Relaxed point defects in GaAlCu2O4 (C2/m)

Each is one defect in a periodic cell, named by the atoms that it adds and removes. Nearby atoms may have rearranged, and its site needn't be the most stable one. Unless it was free, the lattice is the bulk crystal's, which may come from another functional.

One interstitial Al atom (Al11Cu20Ga10O40, charge +1), loosely relaxed in r2SCAN:
81
Lattice="-1.4756 0 9.979 5.0051 -7.2588 4.9909 5.0051 7.2588 4.9909" pbc="T T T"
O 0.506 0.017 3.407
Cu 2.262 -2.77 3.611
Cu 2.346 2.907 3.624
Cu 2.33 -0.008 3.744
Ga 4.274 -4.361 4.916
Ga -0.712 -0.003 4.997
O 5.749 -5.708 5.946
O 5.768 -2.996 5.953
O 5.876 -0.02 6.023
O 5.876 2.901 6.023
O 5.878 5.826 6.023
Cu 1.977 1.421 6.24
Cu 1.975 -1.432 6.278
O 3.8 1.439 6.538
O 3.803 4.364 6.537
O 3.804 -1.467 6.563
O 3.67 -4.352 6.675
Al 4.634 -5.807 7.513
Al 4.636 -2.9 7.513
Al 4.634 -0.006 7.485
Al 4.669 2.902 7.478
Al 4.635 5.811 7.482
Cu 1.711 2.902 8.302
O 5.499 -4.353 8.389
O 5.512 -1.466 8.403
O -0.25 0.03 8.425
O 5.471 1.426 8.393
O 5.473 4.381 8.392
Cu 7.264 1.314 8.605
Cu 7.338 -1.443 8.733
Cu 1.587 0.04 8.731
Cu 1.604 -2.897 8.752
O 3.496 2.904 8.919
O 3.445 -5.808 8.983
O 3.444 -2.9 8.984
O 3.428 -0.013 8.954
O 3.429 5.822 8.952
Ga 4.299 -4.352 9.993
Ga 4.288 -1.444 9.989
Ga 4.256 1.449 9.984
Ga 4.257 4.361 9.982
O 5.144 -5.795 11.03
O 5.147 -2.91 11.033
O 5.162 -0.019 11.004
O 5.096 2.906 11.006
O 5.159 5.828 11.003
Cu 6.987 -2.876 11.231
Cu 1.241 -1.462 11.244
Cu 6.983 -0.012 11.265
Cu 6.86 2.906 11.418
O 3.073 -1.452 11.55
Cu 1.272 1.099 11.483
O 3.07 -4.355 11.568
O 8.81 0.013 11.554
O 3.138 1.409 11.594
O 3.131 4.4 11.59
Al 3.901 -5.817 12.467
Al 3.901 -2.895 12.471
Al 3.964 -0.003 12.488
Al 3.912 2.904 12.48
Al 3.96 5.811 12.486
O 4.756 -1.483 13.42
O 4.796 1.446 13.435
O 4.794 4.361 13.431
O 4.669 -4.357 13.495
Cu 6.592 -1.499 13.727
Cu 6.612 1.452 13.744
O 2.594 -2.824 13.875
O 2.699 -0.002 13.945
O 2.702 2.902 13.935
O 2.703 5.804 13.946
Ga 3.535 -1.441 14.969
Ga 3.55 1.452 14.965
Ga 3.556 4.35 14.966
Ga 3.537 7.243 14.968
Al 5.379 -4.365 15.239
Cu 6.244 0.01 16.23
Cu 6.242 2.903 16.237
Cu 6.272 -2.556 16.463
O 8.077 -0.001 16.538
O 7.598 1.364 18.86

One interstitial Al atom (Al11Cu20Ga10O40, charge +2, atomic moments summing to 1 μB), loosely relaxed in r2SCAN:
81
Lattice="-1.4756 0 9.979 5.0051 -7.2588 4.9909 5.0051 7.2588 4.9909" pbc="T T T"
Cu 2.378 -2.43 3.433
O 0.535 0.017 3.419
Cu 2.364 0.072 3.711
Cu 2.357 2.898 3.718
Ga -0.682 0.005 4.997
O 5.927 -5.768 6.003
O 5.929 -2.945 6.003
O 5.913 -0.018 6.029
O 5.918 2.903 6.037
O 5.91 5.825 6.023
Cu 2.003 -1.451 6.283
Cu 2.001 1.467 6.271
O 3.869 -4.356 6.489
O 3.837 -1.478 6.555
O 3.83 1.445 6.563
O 3.832 4.359 6.561
Al 4.704 -5.808 7.485
Al 4.704 -2.902 7.485
Al 4.655 -0.014 7.486
Al 4.695 2.902 7.489
Al 4.652 5.819 7.486
O 5.528 -4.355 8.399
O 5.543 -1.468 8.409
O -0.213 0.018 8.42
O 5.534 1.406 8.399
O 5.53 4.4 8.396
Cu 7.389 1.01 8.461
Cu 7.371 -1.52 8.705
Cu 1.623 0.014 8.71
Cu 1.67 2.906 8.698
Cu 1.613 -2.851 8.771
O 3.457 -5.801 8.946
O 3.459 -2.908 8.947
O 3.459 -0.016 8.966
O 3.508 2.901 8.967
O 3.459 5.82 8.967
Ga 7.656 2.941 9.655
Ga 4.313 -4.353 9.982
Ga 4.331 -1.455 9.989
Ga -1.413 0.003 9.991
Ga 4.327 1.441 9.999
Ga 4.326 4.364 9.998
O 5.168 -5.797 11.012
O 5.172 -2.911 11.013
O 5.178 -0.007 11.025
O 5.174 5.816 11.021
O 5.144 2.902 11.068
Cu 1.277 -1.389 11.19
Cu 7.01 -2.922 11.265
Cu 7.012 -0.009 11.276
Cu 1.282 1.448 11.267
O 8.845 0.023 11.547
O 3.101 -4.356 11.579
O 3.091 -1.468 11.564
O 3.099 1.435 11.57
O 3.1 4.367 11.57
Cu 6.902 2.883 11.795
Al 3.971 -5.797 12.479
Al 3.974 -2.914 12.477
Al 3.949 -0.007 12.487
Al 3.917 2.902 12.499
Al 3.949 5.812 12.488
O 4.793 -1.467 13.413
O 4.798 1.439 13.429
O 4.798 4.367 13.428
O 4.824 -4.354 13.453
Cu 6.628 -1.462 13.706
Cu 6.617 1.385 13.766
O 2.755 -5.737 13.995
O 2.758 -2.974 13.994
O 2.72 -0.021 13.953
O 2.721 2.898 13.962
O 2.722 5.823 13.953
Al 3.814 -4.357 14.996
Ga 3.599 -1.454 14.985
Ga 3.578 1.446 14.988
Ga 3.576 4.354 14.986
Cu 6.281 -0.058 16.199
Cu 6.289 -2.907 16.265
Cu 6.276 2.907 16.276
O 8.097 0.012 16.557

O in place of one Cu atom (Al10Cu19Ga10O41, charge -1), loosely relaxed in r2SCAN:
80
Lattice="-1.4756 0 9.979 5.0051 -7.2588 4.9909 5.0051 7.2588 4.9909" pbc="T T T"
Ga 0.001 0.001 0.004
O 0.42 0.002 3.406
Cu 2.313 -2.865 3.706
O 1.927 0.013 3.65
Cu 2.314 2.853 3.699
Ga 4.983 -1.421 4.979
Ga 4.984 1.421 4.979
O 5.841 -5.804 6.024
O 5.846 -2.891 6.018
O 5.846 2.893 6.019
O 5.84 5.805 6.023
O 5.871 0.001 6.069
Cu 1.951 -1.423 6.239
Cu 1.95 1.419 6.249
O 3.779 -4.344 6.557
O 3.78 -1.449 6.573
O 3.781 1.446 6.574
O 3.779 4.343 6.557
Al 4.622 -5.779 7.469
Al 4.634 -2.889 7.486
Al 4.635 0 7.493
Al 4.633 2.889 7.486
Al 4.623 5.779 7.469
O 5.479 -4.355 8.402
O 5.484 -1.452 8.427
O -0.259 0.001 8.41
O 5.484 1.454 8.428
O 5.479 4.357 8.405
Cu 1.578 -2.887 8.688
Cu 7.32 -1.467 8.706
Cu 1.578 0 8.697
Cu 7.319 1.466 8.705
Cu 1.576 2.89 8.701
O 3.419 -5.808 8.947
O 3.419 5.808 8.945
O 3.417 -2.905 8.953
O 3.418 -0.001 8.96
O 3.416 2.904 8.954
Ga 4.27 -4.355 9.979
Ga 4.257 -1.452 9.994
Ga 4.257 1.451 9.995
Ga 4.269 4.356 9.979
O 5.106 -5.813 11.005
O 5.113 -2.912 11.006
O 5.111 0.001 11.022
O 5.113 2.913 11.007
O 5.107 5.814 11.004
Cu 6.952 -2.926 11.257
Cu 1.202 -1.423 11.311
Cu 6.95 0 11.271
Cu 1.2 1.423 11.327
Cu 6.952 2.93 11.254
O 3.046 4.359 11.549
O 3.045 -4.359 11.55
O 3.047 -1.456 11.557
O 8.782 -0.001 11.559
O 3.047 1.454 11.558
Al 3.9 -5.803 12.479
Al 3.896 -2.902 12.478
Al 3.888 0 12.508
Al 3.897 2.902 12.478
Al 3.9 5.805 12.479
O 4.748 -4.363 13.398
O 4.778 -1.488 13.387
O 4.78 1.489 13.388
O 4.748 4.365 13.397
Cu 6.592 -1.486 13.674
Cu 6.594 1.485 13.671
O 2.68 -5.808 13.946
O 2.68 -2.907 13.94
O 2.681 2.905 13.938
O 2.681 5.807 13.945
O 2.777 0.001 13.959
Ga 3.532 -4.342 14.966
Ga 9.249 0.001 14.99
Ga 3.531 4.342 14.966
Cu 6.212 -2.919 16.265
Cu 6.215 0 16.3
Cu 6.211 2.918 16.265
O 8.048 0 16.554

O in place of one Cu atom (Al10Cu19Ga10O41, charge -3), loosely relaxed in r2SCAN:
80
Lattice="-1.4756 0 9.979 5.0051 -7.2588 4.9909 5.0051 7.2588 4.9909" pbc="T T T"
Ga 0.021 0 0.028
O 0.414 0 3.447
Cu 2.318 -2.943 3.691
Cu 2.321 2.951 3.683
Ga 4.944 -4.338 4.996
Ga -0.668 -0.001 4.976
Ga 4.945 4.337 4.995
O 5.765 -5.731 5.976
O 5.761 5.731 5.975
O 5.835 -2.906 6.062
O 5.903 0 6.103
O 5.835 2.905 6.061
Cu 1.966 -1.47 6.353
Cu 1.968 1.466 6.361
O 3.768 -4.336 6.615
O 3.798 -1.449 6.596
O 3.801 1.446 6.597
O 3.768 4.33 6.613
Al 4.682 -5.836 7.519
Al 4.633 -2.897 7.511
Al 4.635 -0.002 7.512
Al 4.634 2.896 7.511
Al 4.682 5.835 7.52
O 5.495 -4.349 8.429
O 5.498 -1.459 8.424
O -0.255 0.001 8.427
O 5.498 1.459 8.423
O 5.495 4.349 8.43
Cu 7.324 -1.439 8.672
Cu 1.586 0.001 8.725
Cu 7.325 1.439 8.666
Cu 1.582 -2.868 8.782
Cu 1.58 2.869 8.795
O 3.426 -5.78 8.984
O 3.447 -2.887 8.989
O 3.426 0 8.986
O 3.446 2.885 8.99
O 3.424 5.778 8.982
Ga 4.276 -4.357 10.002
Ga 4.338 -1.438 10.043
Ga 4.337 1.438 10.042
Ga 4.275 4.356 10
O 5.197 0.001 10.916
O 5.146 -5.807 11.039
O 5.158 -2.948 11.027
O 5.157 2.945 11.027
O 5.145 5.806 11.037
Cu 1.174 -1.765 11.105
Cu 1.174 1.754 11.112
Cu 6.967 -2.957 11.327
Cu 6.971 0.004 11.267
Cu 6.967 2.955 11.324
O 3.09 -1.592 11.545
O 3.085 1.588 11.543
O 3.071 -4.379 11.57
O 8.787 -0.001 11.551
O 3.071 4.377 11.57
O 1.107 -0.009 11.948
Al 2.737 -0.004 12.377
Al 3.91 -5.815 12.485
Al 3.968 -2.92 12.521
Al 3.968 2.919 12.52
Al 3.909 5.815 12.484
O 4.745 -4.41 13.42
O 4.746 4.412 13.418
O 4.831 -1.673 13.531
O 4.832 1.673 13.529
Cu 6.608 -1.538 13.748
Cu 6.609 1.536 13.743
O 2.664 -5.829 13.919
O 2.664 5.826 13.918
O 2.666 -2.915 13.953
O 2.668 2.914 13.951
O 2.727 -0.001 14.116
Ga 3.609 -1.434 14.971
Ga 3.61 1.432 14.969
Cu 6.225 -2.95 16.257
Cu 6.259 0.001 16.289
Cu 6.225 2.944 16.252
O 8.094 -0.001 16.532

O in place of one Cu atom (Al10Cu19Ga10O41, charge -2, atomic moments summing to 1 μB), relaxed in r2SCAN:
80
Lattice="-1.4756 0 9.979 5.0051 -7.2588 4.9909 5.0051 7.2588 4.9909" pbc="T T T"
Ga 0.002 -0.001 0.057
O 0.444 -0.001 3.414
Cu 2.313 -2.99 3.725
Cu 2.315 2.987 3.724
Ga 4.961 -4.351 5.031
Ga -0.639 0 4.983
Ga 4.961 4.35 5.031
O 5.782 -5.76 6.045
O 5.875 -0.001 6.043
O 5.782 5.758 6.048
O 5.852 -2.903 6.062
O 5.852 2.903 6.062
Cu 1.97 -1.444 6.381
Cu 1.969 1.441 6.392
O 3.771 -4.341 6.623
O 3.812 -1.449 6.57
O 3.814 1.445 6.571
O 3.769 4.338 6.621
Al 4.64 -5.836 7.535
Al 4.646 -2.898 7.507
Al 4.646 -0.001 7.496
Al 4.645 2.896 7.507
Al 4.639 5.835 7.535
O 5.494 -4.347 8.442
O 5.5 -1.452 8.446
O 5.501 1.451 8.446
O 5.492 4.347 8.443
O -0.268 0.001 8.453
Cu 1.59 -2.864 8.73
Cu 7.322 -1.435 8.72
Cu 7.324 1.433 8.715
Cu 1.59 2.866 8.737
Cu 1.582 0.006 8.808
O 3.423 -5.798 8.999
O 3.434 -2.905 8.978
O 3.456 0 8.958
O 3.435 2.903 8.979
O 3.423 5.796 8.999
Ga 4.277 -4.373 10.014
Ga 4.282 -1.473 10.027
Ga 4.284 1.472 10.027
Ga 4.277 4.372 10.014
O 5.159 -2.954 11.024
O 5.161 2.954 11.025
O 5.149 -5.817 11.051
O 1.543 -0.002 11.086
O 4.923 0 11.109
O 5.15 5.818 11.05
Cu 1.164 -1.849 11.244
Cu 1.165 1.846 11.239
Cu 6.97 -2.953 11.307
Cu 6.972 2.955 11.299
Cu 6.813 0.001 11.413
O 3.069 -4.427 11.585
O 3.047 -1.758 11.577
O 8.707 -0.001 11.564
O 3.047 1.756 11.573
O 3.071 4.425 11.586
Al 3.044 -0.001 12.136
Al 3.907 -5.844 12.505
Al 3.98 -2.981 12.544
Al 3.98 2.979 12.544
Al 3.907 5.843 12.505
O 4.756 -4.44 13.449
O 4.757 4.441 13.45
O 4.827 -1.694 13.521
O 4.827 1.693 13.522
Cu 6.6 -1.523 13.764
Cu 6.6 1.517 13.761
O 2.72 -0.001 13.894
O 2.665 -5.828 13.963
O 2.663 -2.952 13.978
O 2.665 2.948 13.976
O 2.665 5.825 13.963
Ga 3.553 -1.422 14.912
Ga 3.554 1.42 14.912
Cu 6.227 -2.867 16.287
Cu 6.24 -0.002 16.252
Cu 6.226 2.865 16.285
O 8.075 -0.002 16.544

O in place of one Ga atom (Al10Cu20Ga9O41, charge +1), loosely relaxed in r2SCAN:
80
Lattice="-1.4756 0 9.979 5.0051 -7.2588 4.9909 5.0051 7.2588 4.9909" pbc="T T T"
O 0.491 0.002 3.428
Cu 2.323 -2.921 3.691
Cu 2.315 -0.008 3.714
Cu 2.313 2.908 3.711
Ga 5 -1.468 4.992
Ga -0.735 -0.003 4.987
O 5.861 -2.886 6.028
O 5.864 0.002 6.013
O 5.858 2.934 5.996
O 5.835 5.843 6.004
O 5.963 -5.647 6.192
Cu 1.949 -1.457 6.263
Cu 1.959 1.449 6.277
O 3.771 4.373 6.54
O 3.784 -4.353 6.57
O 3.777 -1.446 6.562
O 3.795 1.456 6.558
Al 4.61 5.853 7.45
Al 4.64 -5.812 7.489
Al 4.624 -2.91 7.487
Al 4.657 0.005 7.481
Al 4.657 2.921 7.462
O -0.115 -0.041 8.224
O 5.474 -1.454 8.414
O 5.53 1.453 8.405
O 5.498 4.371 8.378
O 5.481 -4.325 8.455
Cu 1.643 -0.01 8.496
Cu 7.296 -1.609 8.57
Cu 1.572 -2.913 8.695
Cu 7.373 1.412 8.709
Cu 1.592 2.906 8.683
O 3.435 0.007 8.942
O 3.432 2.893 8.927
O 3.413 -5.79 8.983
O 3.4 -2.899 8.959
O 3.409 5.792 8.958
Ga 4.256 -4.355 10.003
Ga 4.252 -1.458 9.989
Ga 4.287 1.453 9.968
Ga 4.285 4.348 9.954
O 5.131 -5.798 11
O 5.107 -2.898 11.031
O 5.105 -0.012 11.015
O 5.141 2.893 10.998
O 5.127 5.784 10.973
Cu 1.166 -1.417 11.247
Cu 6.946 -2.908 11.275
Cu 6.969 2.905 11.264
Cu 1.244 1.607 11.388
Cu 6.897 0.006 11.46
O 3.066 1.449 11.544
O 3.06 4.319 11.501
O 3.042 -4.376 11.579
O 3.009 -1.457 11.551
O 8.654 0.035 11.732
Al 3.931 -5.86 12.507
Al 3.882 -2.926 12.494
Al 3.882 -0.011 12.476
Al 3.916 2.904 12.471
Al 3.9 5.806 12.468
O 4.767 -4.378 13.416
O 4.744 -1.461 13.399
O 4.764 1.44 13.394
O 4.757 4.348 13.388
Cu 6.581 -1.454 13.681
Cu 6.591 1.444 13.695
O 2.577 5.642 13.764
O 2.675 -0.006 13.943
O 2.678 2.882 13.928
O 2.704 -5.849 13.953
O 2.681 -2.939 13.961
Ga 3.497 4.431 14.937
O 3.529 -7.256 14.964
Ga 3.568 -4.434 14.999
Ga 3.539 1.465 14.964
Cu 6.227 -2.911 16.244
Cu 6.224 0.004 16.241
Cu 6.216 2.916 16.266
O 8.049 -0.008 16.528

O in place of one Ga atom (Al10Cu20Ga9O41, charge -1), relaxed in r2SCAN:
80
Lattice="-1.4756 0 9.979 5.0051 -7.2588 4.9909 5.0051 7.2588 4.9909" pbc="T T T"
O 0.527 -0.001 3.468
Cu 2.343 -2.917 3.706
Cu 2.342 0.001 3.748
Cu 2.34 2.912 3.711
Ga -0.714 -0.001 4.995
O 5.881 -2.891 6.024
O 5.886 0 6.03
O 5.881 2.893 6.023
O 5.929 -5.695 6.13
O 5.931 5.688 6.137
Cu 1.966 -1.438 6.282
Cu 1.966 1.444 6.275
O 3.794 -4.344 6.576
O 3.799 -1.443 6.57
O 3.798 1.443 6.568
O 3.794 4.341 6.582
Al 4.68 -5.848 7.443
Al 4.683 5.841 7.449
Al 4.652 -2.926 7.478
Al 4.661 0.001 7.49
Al 4.648 2.924 7.48
O -0.15 0.002 8.265
O 5.51 -4.328 8.444
O 5.511 -1.487 8.39
O 5.509 1.488 8.383
O 5.511 4.326 8.452
Cu 7.362 -1.547 8.632
Cu 7.363 1.581 8.614
Cu 1.606 -2.904 8.702
Cu 1.606 -0.003 8.679
Cu 1.611 2.879 8.702
O 3.442 -5.78 8.979
O 3.437 -2.88 8.956
O 3.464 0.002 8.972
O 3.442 2.882 8.966
O 3.441 5.776 8.982
O 7.258 0.026 9.601
Ga 4.295 -4.349 9.989
Ga 4.304 -1.45 9.997
Ga 4.312 1.449 9.999
Ga 4.292 4.35 9.996
O 5.139 -5.785 10.998
O 5.155 -2.881 11.023
O 5.157 2.884 11.029
O 5.142 5.787 11
O 5.132 -0.007 11.075
Cu 6.98 -2.953 11.305
Cu 1.233 -1.485 11.312
Cu 1.234 1.477 11.292
Cu 6.981 2.954 11.312
Cu 6.978 -0.023 11.42
O 3.073 -4.313 11.517
O 3.072 4.317 11.524
O 3.07 -1.446 11.566
O 3.072 1.448 11.566
O 8.732 -0.007 11.789
Al 3.943 -5.852 12.529
Al 3.917 -2.916 12.493
Al 3.907 0.001 12.5
Al 3.913 2.916 12.496
Al 3.94 5.856 12.535
O 4.803 -4.334 13.394
O 4.789 -1.447 13.415
O 4.787 1.447 13.415
O 4.798 4.339 13.396
Cu 6.623 -1.455 13.676
Cu 6.62 1.454 13.699
O 2.661 -5.613 13.794
O 2.66 5.622 13.807
O 2.704 -2.884 13.956
O 2.708 -0.001 13.96
O 2.703 2.887 13.959
Ga 3.577 -4.479 14.98
Ga 3.552 -1.469 14.982
Ga 3.551 1.47 14.982
Ga 3.571 4.477 14.986
Cu 6.252 0.002 16.202
Cu 6.239 -2.916 16.278
Cu 6.241 2.938 16.271
O 8.061 -0.001 16.516

O in place of one Ga atom (Al10Cu20Ga9O41, charge -3), loosely relaxed in r2SCAN:
80
Lattice="-1.4756 0 9.979 5.0051 -7.2588 4.9909 5.0051 7.2588 4.9909" pbc="T T T"
O 0.555 -0.007 3.52
Cu 2.35 -2.942 3.722
Cu 2.35 2.931 3.723
Cu 2.372 -0.007 3.766
Ga 4.984 -4.538 4.988
Ga -0.714 -0.005 5.016
O 5.858 -2.911 6.02
O 5.862 -0.003 6.024
O 5.858 2.903 6.019
O 5.896 -5.713 6.147
O 5.898 5.71 6.136
Cu 1.958 -1.465 6.274
Cu 1.959 1.454 6.267
O 3.79 -1.452 6.55
O 3.788 1.444 6.545
O 3.788 -4.358 6.599
O 3.791 4.353 6.589
Al 4.723 -5.805 7.515
Al 4.65 -2.915 7.47
Al 4.624 -0.004 7.474
Al 4.642 2.908 7.469
Al 4.738 5.786 7.509
O -0.206 0.003 8.269
O 5.462 -1.442 8.399
O 5.449 1.443 8.391
O 5.511 -4.311 8.459
O 5.51 4.304 8.456
Cu 7.314 -1.5 8.636
Cu 7.302 1.518 8.591
Cu 1.59 -2.927 8.685
Cu 1.547 0 8.664
Cu 1.584 2.922 8.688
O 3.424 -2.896 8.937
O 3.386 -0.004 8.932
O 3.417 2.895 8.938
O 3.458 -5.778 9.005
O 3.46 5.772 8.999
Ga 4.294 -4.339 9.999
Ga 4.227 -1.458 9.97
Ga 4.214 1.453 9.968
Ga 4.291 4.338 10.003
O 8.605 0.189 10.522
Cu 6.835 0.089 10.69
O 5.134 -5.781 11.01
O 5.138 -2.862 11.012
O 5.039 -0.004 10.984
O 5.126 2.86 11.009
O 5.132 5.776 11.016
Cu 6.976 -2.877 11.271
Cu 1.211 -1.461 11.305
Cu 1.206 1.459 11.31
Cu 6.969 2.858 11.273
O 3.076 -4.291 11.489
O 3.069 4.293 11.503
O 3.05 -1.449 11.569
O 3.046 1.442 11.57
O 8.732 -0.02 11.998
Al 3.917 -5.846 12.511
Al 3.907 -2.92 12.491
Al 3.918 -0.004 12.484
Al 3.905 2.912 12.49
Al 3.908 5.846 12.529
O 4.779 -4.34 13.389
O 4.794 -1.447 13.392
O 4.794 1.441 13.39
O 4.782 4.332 13.386
O 2.612 -5.579 13.693
Cu 6.625 -1.487 13.728
Cu 6.626 1.482 13.722
O 2.624 5.59 13.748
O 2.713 -2.884 13.954
O 2.732 -0.007 13.952
O 2.714 2.872 13.953
Ga 3.568 -1.485 14.971
Ga 3.567 1.471 14.969
Ga 3.533 4.505 14.967
Cu 6.232 2.933 16.248
Cu 6.228 -2.932 16.254
Cu 6.228 -0.003 16.25
O 8.056 -0.006 16.495

O in place of one Ga atom (Al10Cu20Ga9O41, charge -5), loosely relaxed in r2SCAN:
80
Lattice="-1.4756 0 9.979 5.0051 -7.2588 4.9909 5.0051 7.2588 4.9909" pbc="T T T"
O 0.544 0.002 3.508
Cu 2.336 -3.007 3.705
Cu 2.337 3.011 3.697
Cu 2.35 0.002 3.765
Ga -0.72 0.001 5.005
O 5.855 -2.919 5.999
O 5.872 0.002 6.017
O 5.855 2.922 6.004
O 5.934 -5.697 6.148
O 5.934 5.702 6.148
Cu 1.964 -1.448 6.253
Cu 1.967 1.455 6.257
O 3.784 -1.444 6.535
O 3.79 1.442 6.541
O 3.799 -4.357 6.583
O 3.797 4.357 6.587
Al 4.683 -5.859 7.459
Al 4.639 -2.94 7.468
Al 4.695 -0.002 7.492
Al 4.643 2.941 7.471
Al 4.682 5.86 7.459
O 5.459 -1.54 8.323
O -0.108 0.001 8.253
O 5.463 1.537 8.33
O 5.486 -4.347 8.447
O 5.488 4.35 8.449
Cu 7.37 -1.593 8.593
Cu 7.372 1.561 8.608
Cu 1.619 -2.93 8.724
Cu 1.645 -0.001 8.676
Cu 1.62 2.943 8.712
O 3.449 -5.785 9.006
O 3.44 -2.887 8.969
O 3.493 0 8.963
O 3.442 2.885 8.969
O 3.449 5.783 9.006
O 7.006 -0.022 9.59
Ga 4.284 -4.347 9.991
Ga 4.396 -1.426 9.984
Ga 4.385 1.431 9.986
Ga 4.285 4.347 9.992
O 5.143 -5.781 11.008
O 5.151 -2.879 11.022
O 5.153 2.881 11.023
O 5.142 5.784 11.006
O 5.063 0.006 11.134
Cu 6.99 -2.847 11.258
Cu 1.239 -1.493 11.299
Cu 1.238 1.501 11.303
Cu 6.991 2.86 11.264
O 3.098 -4.315 11.523
Cu 6.971 0.007 11.469
O 3.101 4.317 11.523
O 3.066 -1.462 11.558
O 3.064 1.465 11.562
O 8.774 0.001 11.821
Al 3.954 -5.85 12.544
Al 3.91 -2.911 12.492
Al 3.877 0.002 12.5
Al 3.912 2.914 12.493
Al 3.955 5.851 12.542
O 4.823 -4.317 13.381
O 4.754 -1.45 13.422
O 4.757 1.452 13.425
O 4.824 4.318 13.383
Cu 6.617 -1.386 13.653
Cu 6.619 1.378 13.654
O 2.717 -5.641 13.809
O 2.719 5.633 13.803
O 2.708 -2.889 13.947
O 2.71 2.888 13.948
O 2.705 0.001 13.96
Ga 3.577 -4.499 14.974
Ga 3.552 -1.484 14.978
Ga 3.555 1.487 14.98
Ga 3.573 4.5 14.979
Cu 6.235 -2.881 16.324
Cu 6.245 -0.002 16.299
Cu 6.232 2.884 16.343
O 8.087 0.001 16.527

O in place of one Ga atom (Al10Cu20Ga9O41, charge -2, atomic moments summing to 1 μB), loosely relaxed in r2SCAN:
80
Lattice="-1.4756 0 9.979 5.0051 -7.2588 4.9909 5.0051 7.2588 4.9909" pbc="T T T"
O 0.528 -0.004 3.475
Cu 2.343 -2.921 3.704
Cu 2.344 -0.001 3.744
Cu 2.342 2.914 3.712
Ga -0.716 -0.004 4.995
O 5.878 -2.897 6.023
O 5.882 -0.002 6.025
O 5.876 2.897 6.018
O 5.924 -5.704 6.13
O 5.929 5.69 6.141
Cu 1.965 -1.44 6.282
Cu 1.964 1.438 6.27
O 3.799 -4.347 6.577
O 3.799 -1.445 6.563
O 3.795 1.44 6.56
O 3.794 4.338 6.581
Al 4.678 -5.855 7.442
Al 4.658 -2.924 7.48
Al 4.661 -0.001 7.488
Al 4.647 2.924 7.476
Al 4.683 5.837 7.452
O -0.142 0.003 8.257
O 5.509 -4.331 8.444
O 5.499 -1.478 8.388
O 5.501 1.493 8.364
O 5.508 4.326 8.45
Cu 7.366 1.594 8.571
Cu 1.61 -2.898 8.7
Cu 7.366 -1.477 8.671
Cu 1.612 0.012 8.682
Cu 1.613 2.883 8.701
O 3.441 -5.783 8.982
O 3.44 -2.883 8.957
O 3.467 0.005 8.973
O 3.445 2.877 8.964
O 3.441 5.769 8.989
O 7.225 0.125 9.664
Ga 4.294 -4.351 9.984
Ga 4.308 -1.45 9.993
Ga 4.327 1.444 9.997
Ga 4.293 4.344 9.996
O 5.138 -5.785 10.994
O 5.153 -2.884 11.022
O 5.159 2.877 11.027
O 5.141 5.784 11
O 5.12 -0.018 11.089
Cu 6.98 -2.953 11.301
Cu 1.233 -1.475 11.304
Cu 1.234 1.459 11.287
Cu 6.985 2.954 11.307
O 3.078 -4.312 11.51
Cu 6.965 -0.045 11.464
O 3.079 4.313 11.525
O 3.069 -1.452 11.564
O 3.074 1.444 11.564
O 8.73 -0.019 11.807
Al 3.947 -5.855 12.524
Al 3.915 -2.92 12.49
Al 3.9 -0.004 12.499
Al 3.914 2.913 12.494
Al 3.943 5.854 12.538
O 4.804 -4.334 13.389
O 4.782 -1.453 13.417
O 4.783 1.443 13.416
O 4.804 4.329 13.39
Cu 6.619 -1.465 13.69
Cu 6.617 1.453 13.705
O 2.671 -5.615 13.776
O 2.678 5.635 13.807
O 2.707 -2.887 13.953
O 2.709 -0.004 13.958
O 2.708 2.886 13.955
Ga 3.575 -4.492 14.977
Ga 3.552 -1.476 14.982
Ga 3.55 1.472 14.98
Ga 3.572 4.488 14.979
Cu 6.25 -0.005 16.206
Cu 6.243 -2.925 16.275
Cu 6.24 2.944 16.266
O 8.064 -0.003 16.511

O in place of one Ga atom (Al10Cu20Ga9O41, charge -4, atomic moments summing to 1 μB), loosely relaxed in r2SCAN:
80
Lattice="-1.4756 0 9.979 5.0051 -7.2588 4.9909 5.0051 7.2588 4.9909" pbc="T T T"
O 0.537 0.003 3.498
Cu 2.344 -2.98 3.704
Cu 2.341 2.944 3.701
Cu 2.348 -0.005 3.756
Ga -0.72 0.004 5
O 5.863 -2.91 6.003
O 5.874 0.003 6.014
O 5.861 2.915 6.007
O 5.928 -5.694 6.144
O 5.929 5.706 6.139
Cu 1.963 -1.448 6.255
Cu 1.965 1.455 6.263
O 3.786 -1.442 6.539
O 3.791 1.443 6.547
O 3.798 -4.347 6.583
O 3.799 4.352 6.584
Al 4.683 -5.85 7.456
Al 4.647 -2.928 7.469
Al 4.672 0.001 7.483
Al 4.656 2.931 7.475
Al 4.681 5.859 7.451
O -0.117 0.002 8.246
O 5.475 -1.508 8.328
O 5.499 -4.335 8.447
O 5.473 1.501 8.353
O 5.498 4.345 8.446
Cu 7.374 -1.568 8.563
Cu 7.369 1.504 8.626
Cu 1.62 -2.91 8.719
Cu 1.632 -0.002 8.68
Cu 1.619 2.921 8.703
O 3.442 -5.775 9.001
O 3.448 -2.878 8.966
O 3.48 -0.001 8.967
O 3.444 2.884 8.961
O 3.439 5.782 8.997
O 7.087 -0.102 9.689
Ga 4.289 -4.341 9.991
Ga 4.379 -1.427 9.986
Ga 4.352 1.443 9.986
Ga 4.291 4.348 9.986
O 5.142 -5.779 11
O 5.158 -2.873 11.022
O 5.156 2.883 11.021
O 5.14 5.786 10.996
O 5.078 0.018 11.121
Cu 6.988 -2.887 11.287
Cu 1.238 -1.484 11.293
Cu 1.234 1.486 11.293
Cu 6.987 2.908 11.285
O 3.095 -4.311 11.52
Cu 6.957 0.021 11.509
O 3.093 4.314 11.513
O 3.071 -1.454 11.558
O 3.063 1.465 11.562
O 8.753 0.009 11.828
Al 3.95 -5.849 12.538
Al 3.912 -2.912 12.488
Al 3.88 0.006 12.496
Al 3.913 2.919 12.489
Al 3.956 5.852 12.531
O 4.818 -4.318 13.382
O 4.769 -1.444 13.418
O 4.766 1.454 13.421
O 4.82 4.322 13.382
Cu 6.609 -1.435 13.703
Cu 6.61 1.44 13.711
O 2.708 -5.647 13.803
O 2.707 5.628 13.782
O 2.713 -2.887 13.946
O 2.708 2.89 13.947
O 2.706 0.002 13.956
Ga 3.57 -4.5 14.969
Ga 3.551 -1.478 14.976
Ga 3.553 1.485 14.979
Ga 3.571 4.503 14.974
Cu 6.24 -2.895 16.283
Cu 6.245 0.009 16.266
Cu 6.235 2.884 16.333
O 8.079 0.002 16.515
